Relaxed structures: R32 Ni3Se2(10-11) on Fm-3m CoO(100)

2 cells of Ni3Se2(10-11) on 2 of CoO(100), with [10-1-2] along [01-1]; the film is strained by +1.1% and +0.1% in the plane and −0.4% along its normal. The learned potential PET-MAD placed the film on the substrate, for up to three pairs of terminations. DFT then relaxed up to 6 Å on each side of the interface, with the rest of the substrate held and the rest of the film rigid, and the same atoms of each slab alone.

The interface (44 Co, 18 Ni, 44 O and 12 Se atoms), relaxed in r2SCAN+rVV10:
118
Lattice="0 5.9572 0 -5.9647 0 0 0 0 48" pbc="T T F"
O -4.476 1.463 6.882
O -1.494 1.463 6.882
Co -2.985 2.953 6.899
Co -0.003 2.953 6.899
O -4.476 4.442 6.882
O -1.494 4.442 6.882
Co -2.985 5.931 6.9
Co -0.003 5.931 6.9
Co -4.476 1.463 8.98
Co -1.494 1.463 8.98
O -2.984 2.952 8.998
O -0.002 2.952 8.998
Co -4.476 4.442 8.98
Co -1.494 4.442 8.98
O -2.985 5.931 8.999
O -0.002 5.931 8.999
O -4.475 1.463 11.084
O -1.492 1.463 11.084
Co -2.983 2.952 11.067
Co -0.001 2.952 11.067
O -4.474 4.441 11.084
O -1.492 4.441 11.084
Co -2.983 5.931 11.068
Co -0.001 5.931 11.068
Co -4.474 1.463 13.16
Co -1.491 1.463 13.16
O -2.982 2.952 13.16
O 0 2.952 13.16
Co -4.474 4.441 13.16
Co -1.491 4.441 13.16
O -2.982 5.931 13.16
O 0 5.931 13.16
O -4.474 1.467 15.267
O -1.491 1.467 15.267
Co -2.982 2.956 15.267
Co 0 2.956 15.267
O -4.474 4.445 15.267
O -1.491 4.445 15.267
Co -2.982 5.934 15.267
Co 0 5.934 15.267
Co -4.474 1.47 17.375
Co -1.491 1.47 17.375
O -2.982 2.96 17.375
O 0 2.96 17.375
Co -4.474 4.449 17.375
Co -1.491 4.449 17.375
O -2.982 5.938 17.375
O 0 5.938 17.375
O -4.474 1.474 19.482
O -1.491 1.474 19.482
Co -2.982 2.963 19.482
Co 0 2.963 19.482
O -4.474 4.453 19.482
O -1.491 4.453 19.482
Co -2.982 5.942 19.482
Co 0 5.942 19.482
Co -4.474 1.478 21.59
Co -1.491 1.478 21.59
O -2.982 2.967 21.59
O 0 2.967 21.59
Co -4.474 4.457 21.59
Co -1.491 4.457 21.59
O -2.982 5.946 21.59
O 0 5.946 21.59
O -4.477 1.474 23.693
O -1.495 1.473 23.697
Co -2.986 2.961 23.707
Co -0.004 2.962 23.706
O -4.477 4.452 23.697
O -1.495 4.453 23.693
Co -2.987 5.941 23.706
Co -0.003 5.939 23.707
Co -4.486 1.46 25.807
Co -1.497 1.464 25.827
O -2.991 2.95 25.807
O -0.009 2.952 25.805
Co -4.479 4.442 25.827
Co -1.504 4.439 25.807
O -2.991 5.931 25.805
O -0.009 5.928 25.807
O -4.51 1.468 27.84
O -1.527 4.447 27.84
Co -3.004 0.004 27.944
O -1.505 1.481 27.935
Co -0.022 2.982 27.944
O -4.487 4.46 27.935
Co -3.015 2.966 27.958
Co -0.032 5.944 27.958
Se -3.329 2.366 30.496
Se -0.347 5.345 30.496
Ni -1.142 1.592 30.556
Ni -4.125 4.57 30.556
Ni -4.834 0.875 31.535
Ni -1.851 3.854 31.535
Ni -1.089 0.103 32.615
Se -0.353 2.373 32.622
Ni -4.072 3.082 32.615
Se -3.335 5.351 32.622
Ni -1.107 1.529 34.694
Se -3.349 2.234 34.666
Ni -4.089 4.508 34.694
Se -0.367 5.213 34.666
Ni -4.862 0.774 35.728
Ni -1.88 3.753 35.728
Ni -1.111 0.029 36.766
Se -0.369 2.305 36.788
Ni -4.093 3.008 36.766
Se -3.351 5.284 36.788
Ni -1.092 1.51 38.83
Se -3.37 2.142 38.81
Ni -4.074 4.488 38.83
Se -0.388 5.12 38.81
Ni -4.903 0.668 39.919
Ni -1.92 3.647 39.919
Ni -4.293 2.955 40.747
Ni -1.311 5.933 40.747
Se -0.452 2.121 41.059
Se -3.434 5.1 41.059

The strained slab of R32 Ni3Se2(10-11) alone (18 Ni and 12 Se atoms), relaxed in r2SCAN+rVV10:
30
Lattice="0 5.9572 0 -5.9647 0 0 0 0 24" pbc="T T F"
Se -3.449 2.402 6.686
Se -0.467 5.381 6.686
Ni -1.306 1.582 6.968
Ni -4.287 4.561 6.968
Ni -4.914 0.879 7.81
Ni -1.931 3.857 7.81
Ni -1.119 0.066 8.888
Se -0.394 2.392 8.916
Ni -4.101 3.045 8.888
Se -3.377 5.37 8.917
Se -3.36 2.229 10.936
Se -0.378 5.208 10.936
Ni -1.116 1.521 10.966
Ni -4.099 4.499 10.966
Ni -4.872 0.77 12.001
Ni -1.889 3.748 12.001
Ni -1.121 0.025 13.039
Ni -4.103 3.003 13.039
Se -0.378 2.301 13.061
Se -3.361 5.279 13.061
Ni -1.101 1.505 15.103
Se -3.38 2.137 15.083
Ni -4.084 4.483 15.103
Se -0.397 5.115 15.083
Ni -4.912 0.663 16.192
Ni -1.93 3.642 16.192
Ni -4.303 2.95 17.02
Ni -1.321 5.928 17.02
Se -0.461 2.116 17.332
Se -3.443 5.095 17.332
